Relaxed surfaces of GeSi (P-6m2)

Miller indices refer to the conventional cell with roughly a = 3.9 Å, c = 12.9 Å. A slab's termination, or an adsorbate's site, needn't be the most stable one. Unless it was free, the lattice is the bulk crystal's, which may come from another functional.

A (10-10) slab (16 Ge and 16 Si atoms), relaxed in r2SCAN+rVV10 with the first 16 atoms held:
32
Lattice="3.8993 0 0 0 12.9025 0 0 0 25.1563" pbc="T T F"
Ge 0 1.224 10.327
Si 0 5.264 10.327
Si 0 7.639 10.327
Ge 0 11.679 10.327
Ge 1.95 2.088 11.453
Si 1.95 4.497 11.453
Si 1.95 8.406 11.453
Ge 1.95 10.814 11.453
Ge 1.95 1.224 13.704
Si 1.95 5.264 13.704
Si 1.95 7.639 13.704
Ge 1.95 11.679 13.704
Ge 0 2.088 14.829
Si 0 4.497 14.829
Si 0 8.406 14.829
Ge 0 10.814 14.829
Ge 1.95 1.38 6.611
Si 1.95 7.661 6.995
Ge 1.95 12.029 7.358
Si 1.95 5.495 7.49
Ge 0 1.982 8.001
Ge 0 10.782 7.989
Si 0 4.388 8.098
Si 0 8.383 8.081
Si 0 5.224 17.076
Si 0 7.583 17.075
Ge 0 1.135 17.151
Ge 0 11.58 17.161
Si 1.95 8.709 17.682
Ge 1.95 2.375 17.763
Si 1.95 4.605 18.257
Ge 1.95 10.878 18.468

A (10-12) slab (32 Ge and 32 Si atoms), relaxed in r2SCAN+rVV10 with the first 24 atoms held:
64
Lattice="7.7986 0 0 0 14.5632 0 0 0 25.8053" pbc="T T F"
Ge 0 8.537 10.997
Ge 3.899 8.537 10.997
Si 1.95 1.374 11.059
Si 5.849 1.374 11.059
Si 0 4.68 11.519
Si 3.899 4.68 11.519
Ge 1.95 11.993 11.535
Ge 5.849 11.993 11.535
Si 1.95 4.837 12.872
Si 5.849 4.837 12.872
Ge 0 12.237 12.934
Ge 3.899 12.237 12.934
Si 1.95 1.009 13.409
Si 5.849 1.009 13.409
Ge 0 8.259 13.392
Ge 3.899 8.259 13.392
Ge 1.95 6.971 13.989
Ge 5.849 6.971 13.989
Si 0 14.371 14.05
Si 3.899 14.371 14.05
Si 1.95 3.114 14.51
Si 5.849 3.114 14.51
Ge 0 10.427 14.527
Ge 3.899 10.427 14.527
Ge 0.454 0.743 6.636
Ge 2.826 0.756 7.407
Ge 1.578 9.59 7.81
Ge 5.539 9.625 7.787
Si 5.876 3.942 7.979
Ge 3.522 11.031 7.969
Ge 7.445 11.127 8.006
Si 0.075 2.735 8.057
Si 3.806 2.867 8.082
Si 1.902 4.182 8.1
Ge 7.734 13.556 8.413
Ge 3.826 13.408 8.516
Si 1.918 6.363 8.567
Si 5.828 6.073 8.656
Si 3.862 6.396 9.893
Si 7.794 6.401 9.9
Ge 1.835 13.807 9.942
Ge 5.811 13.83 9.893
Ge 1.978 9.856 10.318
Ge 5.867 9.857 10.314
Si 0.008 2.57 10.439
Si 3.896 2.567 10.46
Si 3.914 3.159 15.837
Si 0.012 3.358 15.906
Ge 5.833 10.517 16.084
Ge 1.944 10.618 16.063
Si 7.589 13.894 16.246
Si 3.666 13.928 16.265
Ge 1.887 6.57 16.474
Ge 5.986 6.681 16.489
Ge 3.971 5.39 16.568
Si 5.611 12.813 16.908
Si 1.725 12.847 16.992
Ge 3.011 8.661 17.053
Si 0.246 1.406 17.322
Si 4.125 1.381 17.419
Ge 7.796 5.288 17.507
Ge 5.36 8.743 17.791
Si 6.115 0.344 18.204
Si 2.162 0.379 18.337

A (10-12) slab (32 Ge and 32 Si atoms), relaxed in r2SCAN+rVV10 with the first 24 atoms held:
64
Lattice="7.7986 0 0 0 14.5632 0 0 0 25.8053" pbc="T T F"
Ge 0 8.537 10.997
Ge 3.899 8.537 10.997
Si 1.95 1.374 11.059
Si 5.849 1.374 11.059
Si 0 4.68 11.519
Si 3.899 4.68 11.519
Ge 1.95 11.993 11.535
Ge 5.849 11.993 11.535
Si 1.95 4.837 12.872
Si 5.849 4.837 12.872
Ge 0 12.237 12.934
Ge 3.899 12.237 12.934
Si 1.95 1.009 13.409
Si 5.849 1.009 13.409
Ge 0 8.259 13.392
Ge 3.899 8.259 13.392
Ge 1.95 6.971 13.989
Ge 5.849 6.971 13.989
Si 0 14.371 14.05
Si 3.899 14.371 14.05
Si 1.95 3.114 14.51
Si 5.849 3.114 14.51
Ge 0 10.427 14.527
Ge 3.899 10.427 14.527
Ge 0.463 0.76 6.631
Ge 2.84 0.772 7.386
Ge 1.659 9.606 7.797
Ge 5.63 9.636 7.785
Si 5.88 3.959 7.986
Ge 3.613 11.04 7.962
Ge 7.535 11.147 7.983
Si 0.079 2.749 8.054
Si 3.812 2.877 8.081
Si 1.907 4.194 8.098
Ge 7.758 13.572 8.409
Ge 3.844 13.426 8.509
Si 5.833 6.1 8.639
Si 1.924 6.375 8.565
Si 3.869 6.398 9.892
Si 7.795 6.402 9.898
Ge 1.855 13.806 9.942
Ge 5.827 13.831 9.89
Ge 1.971 9.856 10.318
Ge 5.861 9.855 10.317
Si 0.007 2.571 10.437
Si 3.896 2.568 10.458
Si 3.914 3.155 15.84
Si 0.013 3.351 15.907
Ge 5.83 10.519 16.085
Ge 1.942 10.626 16.064
Si 7.591 13.898 16.247
Si 3.665 13.929 16.264
Ge 1.884 6.57 16.476
Ge 5.975 6.682 16.489
Ge 3.964 5.384 16.582
Si 5.612 12.821 16.9
Si 1.726 12.856 17.001
Ge 3.005 8.665 17.052
Si 0.254 1.405 17.335
Si 4.121 1.38 17.425
Ge 7.789 5.289 17.496
Ge 5.354 8.745 17.791
Si 6.114 0.355 18.211
Si 2.163 0.386 18.38

A (10-13) slab (32 Ge and 32 Si atoms), relaxed in r2SCAN+rVV10 with the first 32 atoms held:
64
Lattice="7.7986 0 0 1.9496 16.4044 0 0 0 23.5252" pbc="T T F"
Si 3.899 1.359 9.606
Si 7.799 1.359 9.606
Si 3.899 5.221 9.776
Si 7.799 5.221 9.776
Ge 3.899 12.501 9.767
Ge 7.799 12.501 9.767
Si 1.95 0.061 10.018
Si 5.849 0.061 10.018
Ge 1.95 8.491 10.912
Ge 5.849 8.491 10.912
Si 3.899 3.228 11.073
Si 7.799 3.228 11.073
Ge 1.95 12.486 11.186
Ge 5.849 12.486 11.186
Ge 3.899 7.115 11.263
Ge 7.799 7.115 11.263
Si 3.899 15.678 12.262
Si 7.799 15.678 12.262
Si 1.95 3.136 12.432
Si 5.849 3.136 12.432
Ge 1.95 10.415 12.423
Ge 5.849 10.415 12.423
Si 1.95 14.38 12.674
Si 5.849 14.38 12.674
Ge 3.899 6.405 13.568
Ge 7.799 6.405 13.568
Si 1.95 1.142 13.729
Si 5.849 1.142 13.729
Ge 3.899 10.4 13.842
Ge 7.799 10.4 13.842
Ge 1.95 5.03 13.919
Ge 5.849 5.03 13.919
Si 2.011 3.12 6.735
Ge 2.139 15.433 6.66
Si 0.227 1.607 7.278
Si 3.935 1.775 7.317
Si 6.636 7.099 7.426
Si 6.031 2.812 7.485
Ge 6.021 15.678 7.672
Si 1.085 7.073 7.808
Ge 3.945 10.748 7.787
Si 1.95 4.966 8.383
Si 5.873 5.034 8.416
Ge 3.855 14.694 8.43
Ge 8.157 14.672 8.37
Ge 5.756 9.12 8.489
Ge 2.094 9.168 8.468
Ge 7.813 10.341 8.675
Si 7.839 12.557 14.773
Si 5.805 13.631 14.962
Si 2.026 13.707 14.979
Si 7.788 1.273 15.088
Si 3.916 1.362 15.129
Ge 3.849 8.22 15.204
Ge 8.136 8.243 15.251
Si 3.889 12.289 15.535
Si 6.764 15.667 15.664
Ge 6.009 7.235 15.956
Ge 8.003 3.532 16.142
Si 9.016 15.633 16.145
Ge 5.863 4.665 16.338
Ge 2.249 4.838 16.366
Ge 2.117 7.484 16.944
Ge 3.982 3.105 17.024

A (20-21) slab (56 Ge and 56 Si atoms), relaxed in r2SCAN+rVV10 with the first 42 atoms held:
112
Lattice="7.7986 0 0 1.9496 26.025 0 0 0 25.6192" pbc="T T F"
Si 3.899 19.783 10.757
Si 7.799 19.783 10.757
Ge 1.95 14.134 11.153
Ge 5.849 14.134 11.153
Ge 3.899 23.789 11.281
Ge 7.799 23.789 11.281
Si 1.95 16.522 11.465
Si 5.849 16.522 11.465
Ge 1.95 0.191 11.599
Ge 5.849 0.191 11.599
Si 1.95 20.398 11.972
Si 5.849 20.398 11.972
Si 1.95 4.197 12.123
Si 5.849 4.197 12.123
Ge 1.95 22.786 12.285
Ge 5.849 22.786 12.285
Si 1.95 6.552 12.431
Si 5.849 6.552 12.431
Ge 3.899 0.902 12.827
Ge 7.799 0.902 12.827
Ge 1.95 10.558 12.955
Ge 5.849 10.558 12.955
Si 3.899 3.29 13.139
Si 7.799 3.29 13.139
Ge 1.95 12.984 13.273
Ge 5.849 12.984 13.273
Si 3.899 7.166 13.647
Si 7.799 7.166 13.647
Si 1.95 16.99 13.797
Si 5.849 16.99 13.797
Ge 3.899 9.554 13.959
Ge 7.799 9.554 13.959
Si 1.95 19.345 14.105
Si 5.849 19.345 14.105
Ge 3.899 13.695 14.501
Ge 7.799 13.695 14.501
Ge 1.95 23.351 14.629
Ge 5.849 23.351 14.629
Si 3.899 16.083 14.814
Si 7.799 16.083 14.814
Ge 1.95 25.778 14.947
Ge 5.849 25.778 14.947
Ge 7.037 10.447 7.169
Si 1.918 17.769 7.206
Ge 3.457 9.072 7.4
Si 5.873 20.35 7.365
Ge 7.28 14.506 7.557
Ge 5.86 24.249 7.607
Si 5.883 18.152 7.696
Si 0.929 8.953 7.811
Ge 7.803 0.815 7.892
Si 1.966 19.898 7.897
Si 7.758 16.84 8.143
Si 3.932 16.974 8.134
Ge 4.923 14.79 8.243
Ge 1.961 24.498 8.441
Si 7.844 4.744 8.632
Si 3.956 20.862 8.635
Si 7.782 20.871 8.634
Ge 3.911 0.354 8.71
Ge 3.973 23.264 8.868
Ge 7.745 23.267 8.874
Si 3.916 7.194 9.114
Si 3.901 4.864 9.204
Si 7.9 7.06 9.174
Ge 1.866 1.407 9.419
Ge 5.949 1.425 9.42
Ge 3.872 10.789 9.352
Ge 7.796 10.991 9.526
Si 5.937 3.846 9.747
Si 1.895 3.812 9.766
Ge 3.873 13.274 9.814
Ge 7.787 13.485 9.784
Si 5.912 7.64 10.327
Si 2.002 7.64 10.414
Si 3.907 17.435 10.48
Si 7.791 17.427 10.454
Ge 1.969 10.022 10.631
Ge 5.826 10.002 10.594
Si 7.778 19.974 15.237
Si 3.928 20.008 15.256
Si 3.836 3.689 15.503
Si 7.868 3.68 15.483
Ge 7.781 22.307 15.623
Ge 3.902 22.361 15.696
Si 7.865 6.048 15.761
Si 3.859 6.053 15.763
Si 5.849 2.667 16.069
Ge 1.963 0.427 16.239
Ge 5.841 0.313 16.323
Ge 3.976 10.105 16.377
Ge 7.709 10.104 16.378
Si 5.862 7.022 16.463
Si 1.949 2.816 16.633
Ge 3.779 12.54 16.688
Ge 7.907 12.539 16.689
Ge 1.943 8.908 16.793
Si 1.961 6.63 17.049
Si 4.051 16.68 17.178
Si 7.674 16.67 17.166
Si 4.699 18.964 17.208
Si 7.082 18.961 17.22
Ge 5.844 13.51 17.397
Ge 5.842 9.063 17.599
Si 1.963 15.705 17.592
Ge 6.745 22.693 17.826
Ge 4.771 24.752 17.95
Ge 1.946 13.413 18.059
Si 5.861 15.621 18.235
Ge 4.026 22.382 18.222
Ge 7.147 25.096 18.548
Si 5.865 20.362 18.914

A (11-22) slab (48 Ge and 48 Si atoms), relaxed in r2SCAN+rVV10:
96
Lattice="13.4788 0 0 0 13.5075 0 0 0 25.8056" pbc="T T F"
Ge 10.878 10.423 7.144
Ge 1.013 8.867 7.691
Si 6.39 0.885 7.996
Ge 0.621 3.049 7.974
Ge 13.131 10.834 8.058
Si 4.159 0.383 8.222
Si 7.071 6.617 8.318
Ge 10.59 1.171 8.359
Si 7.533 12.496 8.499
Ge 10.813 8.263 8.611
Ge 9.877 12.286 8.559
Si 2.829 2.278 8.745
Ge 9.355 6.318 8.882
Si 3.96 11.551 8.928
Si 2.841 9.465 8.954
Si 4.001 4.235 9.292
Ge 13.109 7.587 9.303
Ge 12.853 1.322 9.362
Ge 0.369 5.2 9.545
Si 6.172 10.95 9.523
Si 6.232 4.676 9.591
Ge 0.355 12.588 9.608
Si 6.961 2.385 9.728
Si 6.977 8.633 9.774
Ge 9.308 2.175 10.224
Si 2.575 5.675 10.407
Ge 10.04 4.537 10.539
Ge 9.279 8.965 10.468
Si 2.563 12.422 10.623
Si 3.433 7.922 10.665
Si 3.377 1.132 10.805
Ge 10.059 11.251 10.76
Ge 12.465 11.216 11.22
Ge 12.374 4.497 11.345
Si 5.681 1.173 11.367
Si 5.642 7.821 11.516
Ge 13.251 8.875 11.455
Si 6.399 12.351 11.521
Ge 13.14 2.219 11.63
Si 6.348 5.595 11.757
Si 1.972 2.264 12.33
Ge 8.688 5.596 12.318
Si 2.038 9.008 12.269
Ge 8.648 12.347 12.389
Ge 9.51 1.119 12.486
Si 2.815 4.474 12.477
Ge 9.472 7.863 12.615
Si 2.757 11.238 12.64
Ge 11.846 7.863 13.191
Si 5.081 11.238 13.165
Ge 11.808 1.119 13.319
Si 5.024 4.474 13.329
Ge 12.669 12.347 13.417
Si 5.867 2.264 13.475
Ge 12.629 5.596 13.488
Si 5.8 9.008 13.536
Si 1.491 5.595 14.049
Ge 8.177 2.219 14.176
Si 2.197 7.821 14.289
Si 1.44 12.351 14.285
Si 2.158 1.173 14.438
Ge 8.067 8.875 14.351
Ge 8.944 4.497 14.461
Ge 8.853 11.216 14.586
Si 4.462 1.132 15.001
Ge 11.258 11.251 15.045
Si 4.406 7.922 15.141
Si 5.276 12.422 15.183
Ge 11.278 4.537 15.266
Ge 12.039 8.965 15.338
Si 5.263 5.675 15.399
Ge 12.01 2.175 15.582
Si 0.862 8.633 16.032
Si 0.878 2.385 16.077
Si 1.607 4.676 16.214
Ge 7.484 12.588 16.198
Ge 7.469 5.2 16.26
Si 1.667 10.95 16.282
Ge 8.464 1.322 16.444
Si 3.838 4.235 16.514
Ge 8.209 7.587 16.503
Ge 11.962 6.318 16.924
Si 4.998 9.465 16.852
Si 3.879 11.551 16.877
Si 5.01 2.278 17.061
Ge 10.505 8.263 17.195
Ge 11.44 12.286 17.246
Si 0.305 12.496 17.306
Ge 10.727 1.171 17.447
Si 0.768 6.617 17.488
Si 3.68 0.383 17.584
Ge 8.186 10.834 17.748
Si 1.449 0.885 17.809
Ge 7.217 3.049 17.832
Ge 6.826 8.867 18.114
Ge 10.44 10.423 18.662
